Relaxed surfaces of SbAs7O20 (P1)

Miller indices refer to the conventional cell with roughly a = 4.7 Å, b = 8.6 Å, c = 8.8 Å, alpha = 90.0°, beta = 90.0°, gamma = 90.0°. A slab's termination, or an adsorbate's site, needn't be the most stable one. Unless it was free, the lattice is the bulk crystal's, which may come from another functional.

A (1-11) slab (21 As, 60 O and 3 Sb atoms), relaxed in r2SCAN+rVV10 with the first 32 atoms held:
84
Lattice="9.723 0 0 -2.2441 9.7815 0 0 0 26.8823" pbc="T T F"
O 2.054 0.068 11.465
O 6.514 5.526 11.462
O 6.596 1.398 11.56
O -1.418 7.647 11.741
O 3.815 5.156 12.369
As 0.818 5.507 12.395
O 4.462 0.229 12.529
O -0.813 5.067 12.491
O 4.883 2.849 12.642
O 9.512 0.118 12.781
As 3.224 3.464 12.825
As 2.819 0.366 12.942
Sb 7.494 6.379 12.952
O 1.565 4.185 13.144
O 1.08 7.02 13.147
As 5.753 1.374 13.196
O 5.926 7.489 13.39
O 2.476 1.936 13.509
O 4.431 9.59 13.524
O 7.232 2.334 13.691
As 6.042 9.152 13.702
O 6.599 5.052 14.114
O 0.043 9.185 14.21
O 3.699 4.027 14.535
O -1.267 7.011 14.513
O 5.01 1.291 14.825
As 7.206 3.636 14.772
As 0.417 7.463 14.815
O 8.832 3.749 15.149
O 2.129 8.072 15.152
O 6.67 9.403 15.247
O 0.9 5.87 15.427
O 7.182 1.703 6.175
O -0.761 7.467 7.125
As 7.844 1.153 7.513
O -0.222 1.684 7.77
O 5.681 9.238 7.769
O 2.891 4.243 8.627
As -1.435 7.337 8.573
O 6.603 6.845 8.673
O 2.164 1.79 8.95
O 7.164 1.808 9.033
As 0.821 5.332 9.148
As 0.55 2.077 9.274
Sb 5.264 8.087 9.34
O -1.4 8.854 9.443
O 4.453 1.565 9.452
As 3.432 3.04 9.608
O 0.101 3.687 9.596
O -0.804 6.061 9.555
O 3.616 9.2 9.654
As 5.975 1.071 10.036
O 4.999 3.913 10.107
O 4.258 6.626 10.193
O -0.096 1.202 10.547
O 1.448 5.695 10.812
O 6.094 8.829 10.862
As 4.91 5.306 11.075
O 2.683 2.973 11.161
As -1.885 9.239 11.163
O 6.165 3.374 16.067
As 3.41 4.006 16.241
As 5.505 1.612 16.437
O -0.131 8.185 16.394
O 4.527 8.32 16.356
O 7.193 1.186 16.483
O 1.73 3.563 16.559
Sb 0.083 4.6 16.645
As 2.82 8.286 16.755
O 3.935 5.37 16.894
As 5.917 9.364 16.933
O 4.057 2.502 16.959
O 4.809 0.199 17.216
O -0.078 0.639 17.242
O 6.835 7.821 17.186
O -1.147 5.848 17.438
As -1.207 7.617 17.626
O -0.683 3.295 17.866
O 2.243 7.34 17.919
As -0.198 1.754 18.55
O 5.448 9.585 18.714
O 7.879 1.152 19.113
O -0.835 8.159 19.088
O 0.991 1.879 19.613

A (011) slab (28 As, 80 O and 4 Sb atoms), relaxed in r2SCAN+rVV10 with the first 42 atoms held:
112
Lattice="9.4072 0 0 0.1869 12.1179 0 0 0 26.6382" pbc="T T F"
O 3.374 1.375 11.153
O 8.077 1.375 11.153
O 2.17 9.516 11.514
O 6.874 9.516 11.514
As 1.837 5.272 11.625
As 6.541 5.272 11.625
As 1.919 0.722 11.722
As 6.623 0.722 11.722
As 4.214 2.93 11.653
As 8.917 2.93 11.653
As 4.239 7.489 11.665
As 8.943 7.489 11.665
O 4.386 10.822 11.98
O 9.089 10.822 11.98
O 0.416 4.347 12.23
O 5.12 4.347 12.23
O 0.961 6.778 12.218
O 5.665 6.778 12.218
O 0.872 1.867 12.346
O 5.575 1.867 12.346
As 3.066 10.104 12.922
As 7.77 10.104 12.922
O 3.839 8.413 13.042
O 8.543 8.413 13.042
O 2.252 11.761 13.04
O 6.956 11.761 13.04
O 3.508 2.706 13.347
O 8.212 2.706 13.347
O 2.591 5.361 13.291
O 7.295 5.361 13.291
O 1.757 9.382 14.033
O 6.46 9.382 14.033
As 2.934 4.013 14.256
As 7.638 4.013 14.256
O 3.944 10.608 14.468
O 8.647 10.608 14.468
O 1.584 3.339 14.985
O 6.287 3.339 14.985
As 0.661 9.997 15.146
As 5.365 9.997 15.146
O 3.988 4.693 15.363
O 8.692 4.693 15.363
O 2.814 11.097 6.708
O 3.844 8.801 7.29
O 1.258 3.865 7.58
O 4.763 4.342 7.583
As 3.127 10.115 8.008
As 8.015 9.456 8.352
O 7.319 3.632 8.504
O 8.15 4.732 8.678
O 6.402 9.585 8.811
O 1.679 9.651 8.816
As 5.544 4.115 8.962
As 0.521 4.155 8.965
O 8.694 10.784 9.2
O 4.063 10.945 9.191
O 1.055 5.474 9.946
O 0.249 2.816 10.004
O 5.004 2.828 9.974
O 5.813 5.483 9.966
O 4.574 8.451 10.32
O 9.261 8.462 10.297
O 6.245 12.033 10.349
O 1.523 12.071 10.334
Sb 5.404 10.245 10.422
Sb 0.751 10.273 10.431
O 2.785 3.861 11.042
O 3.126 6.423 10.988
O 7.836 6.433 10.99
O 7.475 3.852 11.11
O 4.898 8.608 16.039
O 1.427 11.297 15.955
O 5.902 11.298 16.089
O 0.419 8.678 16.193
O 4.508 2.05 16.523
O 9.19 2.129 16.509
Sb 0.594 3.933 16.65
Sb 5.301 3.885 16.649
O 6.107 5.714 16.585
O 1.329 5.792 16.6
O 7.572 9.661 16.918
O 8.104 12.097 17.134
O 3.472 11.937 17.278
O 3.267 7.314 17.37
O 8.028 7.279 17.403
As 1.91 11.121 17.642
As 4.328 8.734 17.695
As 6.727 10.984 17.731
O 1.987 3.22 17.783
O 6.667 3.16 17.822
As 8.91 8.845 17.803
As 4.292 1.066 17.899
As 8.917 1.128 17.856
O 2.759 9.585 17.915
As 6.618 6.537 17.978
As 1.818 6.626 17.997
O 4.257 4.477 18.178
O 8.938 4.466 18.193
O 0.462 10.334 18.246
O 1.102 0.505 18.299
O 5.196 10.101 18.298
O 5.766 0.339 18.418
O 5.429 7.646 18.561
O 0.734 7.788 18.632
O 3.763 1.869 19.234
As 2.949 3.801 19.165
As 7.648 3.762 19.198
O 8.478 1.875 19.255
O 2.137 5.65 19.294
O 6.839 5.595 19.318
O 7.948 9.2 19.373
O 7.534 10.544 19.367

A (011) slab (28 As, 80 O and 4 Sb atoms), relaxed in r2SCAN+rVV10 with the first 42 atoms held:
112
Lattice="9.4072 0 0 0.1869 12.1179 0 0 0 26.6382" pbc="T T F"
O 3.374 1.375 11.153
O 8.077 1.375 11.153
O 2.17 9.516 11.514
O 6.874 9.516 11.514
As 1.837 5.272 11.625
As 6.541 5.272 11.625
As 1.919 0.722 11.722
As 6.623 0.722 11.722
As 4.214 2.93 11.653
As 8.917 2.93 11.653
As 4.239 7.489 11.665
As 8.943 7.489 11.665
O 4.386 10.822 11.98
O 9.089 10.822 11.98
O 0.416 4.347 12.23
O 5.12 4.347 12.23
O 0.961 6.778 12.218
O 5.665 6.778 12.218
O 0.872 1.867 12.346
O 5.575 1.867 12.346
As 3.066 10.104 12.922
As 7.77 10.104 12.922
O 3.839 8.413 13.042
O 8.543 8.413 13.042
O 2.252 11.761 13.04
O 6.956 11.761 13.04
O 3.508 2.706 13.347
O 8.212 2.706 13.347
O 2.591 5.361 13.291
O 7.295 5.361 13.291
O 1.757 9.382 14.033
O 6.46 9.382 14.033
As 2.934 4.013 14.256
As 7.638 4.013 14.256
O 3.944 10.608 14.468
O 8.647 10.608 14.468
O 1.584 3.339 14.985
O 6.287 3.339 14.985
As 0.661 9.997 15.146
As 5.365 9.997 15.146
O 3.988 4.693 15.363
O 8.692 4.693 15.363
O 2.732 11.24 6.789
O 3.836 8.872 7.26
O 1.257 3.868 7.581
O 4.756 4.345 7.587
As 3.113 10.169 7.997
As 8.013 9.458 8.349
O 7.318 3.636 8.495
O 8.149 4.736 8.673
O 1.684 9.65 8.82
O 6.4 9.584 8.808
As 5.543 4.115 8.962
As 0.518 4.158 8.966
O 8.691 10.784 9.201
O 4.066 10.959 9.197
O 1.054 5.475 9.947
O 0.248 2.817 10.003
O 5.004 2.828 9.974
O 5.813 5.483 9.966
O 4.574 8.45 10.321
O 9.262 8.46 10.298
O 1.521 12.072 10.335
Sb 5.402 10.245 10.42
Sb 0.751 10.272 10.429
O 6.247 12.032 10.35
O 2.784 3.86 11.043
O 3.127 6.422 10.989
O 7.837 6.431 10.991
O 7.475 3.852 11.11
O 4.899 8.608 16.041
O 1.427 11.297 15.957
O 5.902 11.298 16.09
O 0.419 8.678 16.195
O 4.508 2.05 16.524
O 9.19 2.13 16.509
Sb 0.594 3.933 16.648
Sb 5.3 3.885 16.647
O 6.108 5.714 16.586
O 1.33 5.793 16.6
O 7.572 9.661 16.921
O 8.104 12.097 17.137
O 3.472 11.937 17.28
O 3.268 7.313 17.371
O 8.029 7.279 17.407
As 1.91 11.12 17.643
As 4.328 8.734 17.696
As 6.726 10.984 17.732
O 1.986 3.221 17.783
O 6.667 3.159 17.821
As 8.911 8.846 17.803
As 4.291 1.066 17.9
As 8.918 1.128 17.857
O 2.759 9.585 17.915
As 6.618 6.536 17.979
As 1.818 6.627 17.997
O 4.258 4.476 18.178
O 8.937 4.468 18.192
O 0.463 10.333 18.249
O 1.102 0.505 18.301
O 5.196 10.1 18.299
O 5.766 0.339 18.419
O 5.43 7.646 18.563
O 0.735 7.788 18.633
O 3.762 1.869 19.235
As 2.95 3.801 19.165
As 7.648 3.762 19.195
O 8.479 1.878 19.255
O 2.137 5.65 19.294
O 6.838 5.593 19.319
O 7.95 9.202 19.376
O 7.531 10.543 19.371

A (021) slab (21 As, 60 O and 3 Sb atoms), relaxed in r2SCAN+rVV10 with the first 33 atoms held:
84
Lattice="4.7036 0 0 0.2846 19.4279 0 0 0 25.6471" pbc="T T F"
O 2.163 3.752 10.787
O 0.969 6.081 10.833
O 1.668 1.18 10.977
O 3.238 10.824 10.986
O 4.664 12.977 10.99
As 1.935 9.538 11.228
O 0.514 8.47 11.509
Sb 0.809 14.613 11.688
O 3.854 2.206 11.778
O 3.606 6.56 12.049
As 4.337 11.63 11.968
As 0.572 1.411 12.227
O 1.641 16.353 12.155
O 1.059 10.78 12.267
O 2.268 13.599 12.466
O 0.54 19.243 12.732
O 2.689 9.095 12.837
As 3.032 7.511 13.325
O 4.483 14.691 13.322
O 3.658 17.486 13.383
O 1.111 2.352 13.536
O 3.937 12.07 13.566
As 2.204 16.687 13.716
O 1.681 6.641 13.803
As 3.164 13.712 13.988
O 2.779 0.448 14.073
As 4.498 18.803 14.349
O 4.086 7.806 14.59
O 2.35 15.246 14.624
O 1.156 17.575 14.67
O 3.14 2.891 14.823
O 4.566 5.044 14.827
O 1.854 12.675 14.814
O 1.744 16.456 6.444
O 4.488 1.081 7.13
O 2.074 9.358 7.261
O 4.203 9.857 7.416
O 2.549 18.971 7.507
Sb 0.608 3.054 7.736
As 1.759 17.407 7.722
O 3.918 14.857 8.104
As 3.777 0.032 8.178
O 1.486 4.84 8.312
O 4.886 17.944 8.284
As 0.79 9.302 8.358
O 2.082 2.067 8.604
O 0.41 7.714 8.912
O 2.413 16.953 9.25
O 4.28 3.15 9.402
As 3.168 15.341 9.46
O 3.483 5.982 9.561
O 1.155 10.262 9.735
O 3.731 0.541 9.79
As 2.008 5.197 9.861
O 1.826 14.457 9.984
As 2.964 2.234 10.156
O 2.894 8.388 10.229
As 4.329 7.31 10.499
O 4.172 15.744 10.772
As 1.869 1.579 15.086
O 0.433 0.527 15.355
Sb 0.698 6.679 15.526
O 4.022 13.7 15.613
As 4.268 3.659 15.786
O 3.718 18.068 15.851
O 1.434 8.46 16.043
O 1.003 2.837 16.096
As 0.855 13.164 16.107
O 2.106 5.663 16.388
O 0.498 11.468 16.557
O 2.685 1.171 16.666
O 3.236 9.899 17.089
O 4.394 6.767 17.198
As 3.349 19.018 17.23
O 3.865 4.086 17.375
O 1.452 13.98 17.373
As 1.961 8.861 17.6
As 3.104 5.754 17.841
As 4.354 10.95 17.955
O 2.059 18.462 18.173
O 4.634 18.966 18.328
O 0.817 9.765 18.534
O 2.343 7.619 18.607
O 3.708 11.876 19.078

A (101) slab (21 As, 60 O and 3 Sb atoms), relaxed in r2SCAN+rVV10 with the first 30 atoms held:
84
Lattice="8.4602 0 0 0.0903 10.0352 0 0 0 26.4536" pbc="T T F"
As 7.388 7.191 11.054
As 3.025 0.026 11.27
O 7.21 5.532 11.655
O 3.451 8.326 11.804
O 1.201 3.087 11.861
O 4.376 5.935 12.114
O 0.407 7.389 12.143
O 6.871 2.885 12.336
Sb 5.707 4.49 12.277
O 1.648 0.123 12.413
O 4.305 0.619 12.436
O 6.323 7.967 12.37
As 4.691 7.527 12.606
O 4.138 3.412 12.813
As 8.433 2.934 12.985
As 4.085 1.896 13.526
O 0.023 1.479 13.848
As 0.496 7.508 13.826
O 0.192 4.348 13.92
O 2.085 6.992 14.139
As 1.462 0.392 14.195
O 2.533 1.899 14.2
O 6.001 4.888 14.152
O 4.62 7.632 14.287
O 0.278 9.116 14.344
O 5.368 1.631 14.567
O 7.736 6.699 14.648
O 2.955 9.444 14.675
As 7.438 4.94 15.184
As 3.164 7.81 15.4
O 6.122 7.99 7.121
As 2.793 1.923 7.223
O 3.189 0.149 7.448
O 1.244 5.237 7.593
O 5.867 9.209 7.866
O 6.938 5.241 8.008
O 0.244 9.547 7.974
O 4.231 5.113 8.186
O 1.507 2.198 8.322
O 4.216 2.477 8.273
Sb 5.532 6.53 8.333
O 3.803 7.616 8.408
As 4.195 9.253 8.524
As 0.104 5.207 8.722
As 4.049 3.825 9.306
As 0.403 9.702 9.563
O 8.437 3.768 9.699
O 8.512 6.632 9.719
O 2.516 4.048 9.957
O 2.06 9.275 10.001
O 4.538 9.885 10.049
As 1.311 2.58 10.097
O 5.864 7.124 10.081
O 0.115 1.264 10.289
O 5.34 3.906 10.364
O 7.683 8.921 10.544
O 2.804 1.67 10.57
O 7.217 3.267 15.8
O 3.498 6.117 15.946
O 1.244 0.833 16.038
O 4.387 3.793 16.313
Sb 5.622 2.304 16.432
O 0.438 5.104 16.351
O 1.647 7.942 16.416
O 6.889 0.743 16.542
O 6.421 5.696 16.515
O 4.337 8.39 16.653
As 4.723 5.394 16.942
O 4.143 1.113 16.977
As 8.447 0.939 17.124
As 4.322 9.649 17.834
As 0.153 5.71 17.904
As 1.391 8.366 18.041
O 0.224 2.298 18.125
O 8.238 7.347 18.065
O 0.209 9.661 18.241
O 5.998 2.719 18.332
O 4.629 5.631 18.525
O 2.664 9.524 18.466
O 1.816 5.776 18.556
O 7.78 4.717 18.987
O 5.453 9.542 18.964
O 2.143 7.093 19.068
As 7.388 2.951 19.29

A (1-10) slab (21 As, 60 O and 3 Sb atoms), relaxed in r2SCAN+rVV10 with the first 34 atoms held:
84
Lattice="8.8131 0 0 -0.0821 9.7227 0 0 0 26.5112" pbc="T T F"
O 0.301 1.344 11.146
As 5.143 6.542 11.097
O 5.917 8.208 11.085
O 4.522 4.878 11.188
As 0.771 9.387 11.232
O 1.48 7.681 11.283
O 7.153 3.185 11.603
O 2.091 5.279 12.182
As 3.421 3.999 12.308
O 4.512 2.529 12.356
O 6.373 6.078 12.414
O 4.035 7.281 12.358
O 2.139 0.229 12.456
As 2.375 6.925 12.499
O 8.397 8.894 12.454
As 6.147 2.569 12.794
O 6.421 0.945 13.088
O 2.144 3.066 13.261
As 1.835 1.452 13.606
O 4.021 4.747 13.823
As 6.746 6.643 13.943
O 0.192 1.555 14.019
O 8.436 6.396 13.993
O 6.442 3.644 14.067
O 2.026 7.453 14.053
Sb 7.745 9.699 14.085
O 6.373 8.271 14.214
O 2.714 0.832 14.904
As 5.091 4.223 15.188
O 5.865 5.889 15.177
O 0.167 8.748 15.238
O 4.469 2.559 15.279
As 0.719 7.068 15.324
O 1.427 5.362 15.374
As 0.818 1.765 7.102
O 1.551 0.142 7.241
O 7.345 5.219 7.323
O 2.62 7.567 7.721
O 4.56 5.249 7.894
O 4.236 0.241 8.105
O 8.362 1.585 8.249
O 2.083 2.66 8.188
O 6.386 8.256 8.258
As 2.694 9.379 8.375
As 6.335 4.932 8.528
As 3.395 6.303 8.537
O 2.039 5.309 8.947
O 6.275 3.318 9.084
As 1.779 3.68 9.502
As 6.776 8.841 9.702
O 0.144 3.819 9.842
O 6.378 5.968 9.893
O 3.921 7.12 9.893
O 8.509 8.751 9.905
O 2.109 9.698 9.934
Sb 7.732 2.221 9.98
O 6.469 0.779 10.106
O 2.764 3.161 10.745
O 7.127 0.89 15.763
O 2.012 3.011 16.179
As 3.218 1.72 16.379
O 4.006 4.932 16.442
O 8.226 6.586 16.465
O 4.468 0.314 16.606
O 6.34 3.856 16.634
O 1.943 7.59 16.578
As 2.29 4.673 16.698
As 6.097 0.465 16.998
O 1.972 0.699 17.254
O 6.395 8.733 17.747
As 1.967 8.786 17.837
O 3.725 2.521 17.94
As 6.341 4.711 18.077
O 5.99 6.352 18.094
Sb 7.759 7.395 18.086
O 1.9 5.073 18.199
O 6.289 1.607 18.272
O 0.288 8.714 18.48
O 8.029 4.734 18.655
O 3.104 8.514 18.932
As 4.871 2.255 19.166
O 5.461 3.919 19.324
O 8.259 5.961 19.393
O 4.558 1.582 20.569

A (012) slab (21 As, 60 O and 3 Sb atoms), relaxed in r2SCAN+rVV10 with the first 30 atoms held:
84
Lattice="4.7036 0 0 0.2761 18.9515 0 0 0 25.8691" pbc="T T F"
O 3.652 0.436 10.862
O 1.445 10.472 11.073
As 4.303 13.751 11.328
O 3.463 12.117 11.36
O 0.506 15.278 11.414
O 1.57 1.675 11.486
O 3.757 2.975 11.499
Sb 0.614 8.806 11.759
As 2.008 11.685 12.11
O 2.68 16.582 12.089
O 4.468 7.082 12.198
As 0.474 2.617 12.339
O 0.961 12.97 12.329
O 1.013 4.16 12.807
O 2.072 8.473 12.993
O 4.288 9.86 13.009
O 3.598 14.089 13.003
As 3.024 15.62 13.439
O 3.042 5.369 13.502
O 0.157 1.656 13.709
O 2.155 11.092 13.707
As 4.141 6.605 13.793
As 2.969 9.487 14.133
O 1.673 15.219 14.347
O 4.078 16.622 14.266
O 2.682 2.973 14.39
As 1.739 4.495 14.475
O 0.863 6.112 14.547
O 3.741 7.926 14.796
O 1.535 17.961 15.007
O 4.482 7.141 6.394
O 1.495 3.218 7.135
O 4.154 13.944 7.328
O 2.028 13.451 7.482
O 3.662 4.71 7.634
Sb 0.505 1.339 7.716
As 4.439 6.292 7.737
O 2.367 8.961 8.042
As 2.119 4.253 8.254
O 1.31 5.769 8.341
O 4.671 18.505 8.281
As 0.744 14.036 8.412
O 1.116 15.642 8.922
O 1.925 1.026 9.036
O 4.127 2.38 8.996
O 3.79 6.818 9.239
As 2.889 8.35 9.445
O 3.187 16.851 9.575
O 2.071 3.654 9.834
O 0.389 13.11 9.815
As 4.334 18.05 9.86
As 2.874 1.971 10.202
O 3.998 9.246 10.349
O 2.879 14.447 10.444
O 1.656 7.748 10.455
As 1.907 15.962 10.536
O 1.025 17.577 10.678
O 3.241 0.661 15.232
As 4.083 2.302 15.27
O 0.326 3.813 15.362
O 1.668 9.097 15.382
O 3.875 10.457 15.409
Sb 0.704 16.301 15.691
As 1.801 0.268 16.018
O 2.558 5.128 15.993
O 4.599 14.528 16.156
O 0.705 1.509 16.266
As 0.521 9.912 16.316
O 1.295 11.499 16.595
O 3.285 2.617 16.892
O 2.07 15.947 17.038
O 4.374 17.315 16.983
As 2.906 4.219 17.404
O 3.526 12.543 17.52
O 2.256 18.661 17.608
O 4.801 9.199 17.709
As 4.403 14.005 17.756
As 1.995 11.913 18.119
As 3.031 17.014 18.08
O 4.189 4.809 18.334
O 1.187 13.44 18.436
O 1.61 4.312 18.488
O 3.865 15.12 18.829
O 2.132 10.908 19.346

A (01-2) slab (21 As, 60 O and 3 Sb atoms), relaxed in r2SCAN+rVV10 with the first 30 atoms held:
84
Lattice="4.7036 0 0 -0.0807 19.2014 0 0 0 25.6677" pbc="T T F"
O 0.941 16.514 10.763
O 3.428 6.493 11.022
O 1.503 4.744 11.178
Sb 0.533 3.024 11.289
O 4.207 1.396 11.436
O 0.791 13.969 11.366
O 2.97 15.251 11.356
As 4.133 8.059 11.705
O 2.074 0.118 12.045
As 2.854 5.258 12.027
O 0.174 9.694 12.076
As 4.069 14.304 12.202
O 3.908 4.006 12.375
O 3.669 12.726 12.709
O 2.699 8.381 12.765
O 0.336 7.113 12.908
O 1.365 2.631 13.047
As 1.928 1.086 13.446
O 1.587 11.505 13.367
O 4.396 15.338 13.507
O 2.51 5.813 13.589
As 0.492 10.266 13.65
As 1.756 7.439 13.964
O 3.382 1.453 14.231
O 2 13.889 14.191
O 0.88 0.17 14.374
O 3.774 10.748 14.425
As 2.896 12.374 14.368
O 1.03 8.998 14.646
O 3.436 18.178 14.904
O 4.17 9.967 6.332
O 3.278 13.985 7.095
O 0.588 2.65 7.2
O 1.57 11.992 7.228
O 2.712 3.073 7.334
Sb 0.508 10.414 7.737
As 3.992 15.617 7.913
O 1.634 8.705 8.024
As 2.795 12.739 8.136
O 0.068 17.288 8.209
As 4.01 2.594 8.297
O 3.895 11.611 8.671
O 3.779 0.983 8.904
O 0.343 14.626 8.897
O 2.608 15.962 8.92
O 1.578 18.985 9.479
O 4.338 3.624 9.634
As 1.762 8.9 9.723
O 1.142 10.497 9.662
O 2.41 13.376 9.67
As 0.412 17.831 9.8
As 1.662 14.965 10.116
O 3.366 8.928 10.242
O 1.975 2.182 10.289
As 2.915 0.697 10.49
O 0.84 7.74 10.512
O 3.724 18.256 10.637
O 1.56 16.397 15.005
O 3.099 7.844 15.165
Sb 0.566 14.688 15.192
O 0.89 6.509 15.271
O 4.191 13.087 15.342
As 4.223 0.534 15.582
O 2.01 11.757 15.845
O 0.24 2.203 15.911
As 2.874 16.913 15.908
As 4.223 7.059 16.149
O 3.988 15.715 16.266
O 3.517 5.436 16.383
O 2.855 0.905 16.709
O 0.344 18.853 16.845
O 1.474 14.26 16.893
O 1.33 4.253 17.059
As 1.813 12.625 17.32
As 0.42 2.856 17.467
O 2.471 17.446 17.451
O 4.579 7.784 17.55
As 2.759 4.926 17.84
As 1.791 19.148 17.861
O 3.655 3.441 18.157
O 0.538 12.009 18.244
O 3.127 12.447 18.369
O 1.062 1.839 18.577
O 2.469 5.835 19.113
